Relaxed surfaces of Pd2ZrIn (Fm-3m)

Miller indices refer to the conventional cell with roughly a = 6.6 Å. A slab's termination, or an adsorbate's site, needn't be the most stable one. Unless it was free, the lattice is the bulk crystal's, which may come from another functional.

A (110) slab (7 In, 14 Pd and 7 Zr atoms), relaxed in r2SCAN:
28
Lattice="4.6531 0 0 0 6.5805 0 0 0 28.9594" pbc="T T F"
In 0 3.29 7.426
Zr 0 0 7.532
Pd 2.327 1.635 7.629
Pd 2.327 4.946 7.629
Pd 0 1.587 9.778
Zr 2.327 3.29 9.792
Pd 0 4.994 9.778
In 2.327 0 9.868
In 0 3.29 12.131
Zr 0 0 12.154
Pd 2.327 1.681 12.156
Pd 2.327 4.899 12.156
In 2.327 0 14.48
Pd 0 1.614 14.48
Zr 2.327 3.29 14.48
Pd 0 4.966 14.48
Zr 0 0 16.805
Pd 2.327 1.681 16.803
In 0 3.29 16.828
Pd 2.327 4.899 16.803
In 2.327 0 19.091
Pd 0 1.587 19.182
Zr 2.327 3.29 19.168
Pd 0 4.994 19.182
Pd 2.327 1.635 21.331
Pd 2.327 4.946 21.331
Zr 0 0 21.427
In 0 3.29 21.534

A (111) slab (8 In, 16 Pd and 8 Zr atoms), relaxed in r2SCAN:
32
Lattice="4.6531 0 0 0 8.0595 0 0 0 30.1971" pbc="T T F"
In 0 2.692 7.666
Pd 0 5.326 8.622
Pd 2.327 1.441 8.672
Zr 2.327 4.061 9.295
Zr 0 8.049 9.389
Pd 2.327 6.734 10.125
Pd 0 2.599 10.513
In 0 5.378 11.323
In 2.327 1.276 11.359
Pd 2.327 4.014 12.102
Pd 0 8.028 12.28
Zr 2.327 6.669 13.137
Zr 0 2.703 13.229
Pd 2.327 1.298 14.157
Pd 0 5.405 14.23
In 2.327 4.015 15.05
In 0 0.014 15.147
Pd 0 2.732 16.04
Pd 2.327 6.685 15.967
Zr 2.327 1.327 16.968
Zr 0 5.42 17.06
Pd 2.327 4.061 17.917
Pd 0 0.016 18.095
In 0 2.754 18.838
In 2.327 6.712 18.874
Pd 2.327 1.43 19.684
Pd 0 5.355 20.072
Zr 2.327 4.04 20.808
Zr 0 8.029 20.902
Pd 0 2.589 21.525
Pd 2.327 6.763 21.575
In 2.327 1.338 22.531

A (331) slab (14 In, 28 Pd and 14 Zr atoms), relaxed in r2SCAN:
56
Lattice="9.3063 0 0 2.3266 10.1413 0 0 0 25.5678" pbc="T T F"
In 4.658 3.041 7.678
Pd 2.372 1.468 8.176
Pd 6.937 1.459 8.176
Zr 4.652 0.006 8.41
Zr 2.332 10.12 8.426
Pd 4.646 8.544 8.8
Pd 9.321 8.53 8.8
In 2.328 6.9 8.888
In 6.985 6.932 8.897
Pd 4.664 5.405 9.329
Pd 9.302 5.407 9.434
Zr 2.36 3.772 9.658
Zr 6.957 3.774 9.656
Pd 9.31 2.265 9.847
Pd 4.664 2.009 10.408
In 2.299 0.512 10.681
In 7.021 0.514 10.676
Pd 2.323 8.999 10.905
Pd 6.997 9.059 10.94
Zr 9.303 7.423 11.26
Zr 4.664 7.453 11.271
Pd 2.352 5.885 11.615
Pd 6.957 5.905 11.637
In 4.661 4.334 11.971
In 9.303 4.287 11.96
Pd 2.346 2.829 12.292
Pd 6.968 2.822 12.31
Zr 9.309 1.136 12.658
Zr 4.65 0.999 12.91
Pd 4.634 9.448 13.275
Pd 9.318 9.454 13.258
In 2.318 7.943 13.596
In 6.983 7.989 13.608
Pd 9.329 6.371 13.931
Pd 4.628 6.391 13.953
Zr 2.316 4.823 14.297
Zr 6.983 4.853 14.308
Pd 9.289 3.217 14.628
Pd 4.657 3.277 14.663
In 2.354 1.623 14.887
In 6.939 1.621 14.892
Pd 9.295 0.126 15.16
Pd 6.976 10.011 15.72
Zr 4.619 8.504 15.91
Zr 9.329 8.502 15.912
Pd 6.984 6.87 16.134
Pd 2.316 6.871 16.239
In 9.301 5.345 16.671
In 4.652 5.377 16.68
Pd 2.334 3.733 16.768
Pd 6.965 3.746 16.768
Zr 4.648 2.156 17.142
Zr 9.308 2.129 17.158
Pd 2.281 0.667 17.392
Pd 7.023 0.676 17.392
In 2.322 9.235 17.89

A (211) slab (8 In, 16 Pd and 8 Zr atoms), relaxed in r2SCAN with the first 16 atoms held:
32
Lattice="4.6531 0 0 0 11.3978 0 0 0 24.4027" pbc="T T F"
In 2.327 1.9 10.186
Pd 2.327 4.749 10.186
Zr 2.327 7.599 10.186
Pd 2.327 10.448 10.186
Pd 0 0.95 11.53
Zr 0 3.799 11.53
Pd 0 6.649 11.53
In 0 9.498 11.53
Zr 2.327 0 12.873
Pd 2.327 2.849 12.873
In 2.327 5.699 12.873
Pd 2.327 8.548 12.873
In 0 1.9 14.216
Pd 0 4.749 14.216
Zr 0 7.599 14.216
Pd 0 10.448 14.216
In 2.327 9.599 7.492
Pd 2.327 0.999 7.676
Zr 2.327 3.829 7.68
Pd 2.327 6.792 7.72
Pd 0 2.838 8.643
Zr 0 0.026 8.741
In 0 5.731 8.711
Pd 0 8.615 8.859
Pd 2.327 6.582 15.544
Zr 2.327 3.773 15.661
In 2.327 9.467 15.691
Pd 2.327 0.961 15.76
Pd 0 2.8 16.727
Pd 0 8.405 16.683
Zr 0 11.368 16.722
In 0 5.598 16.911
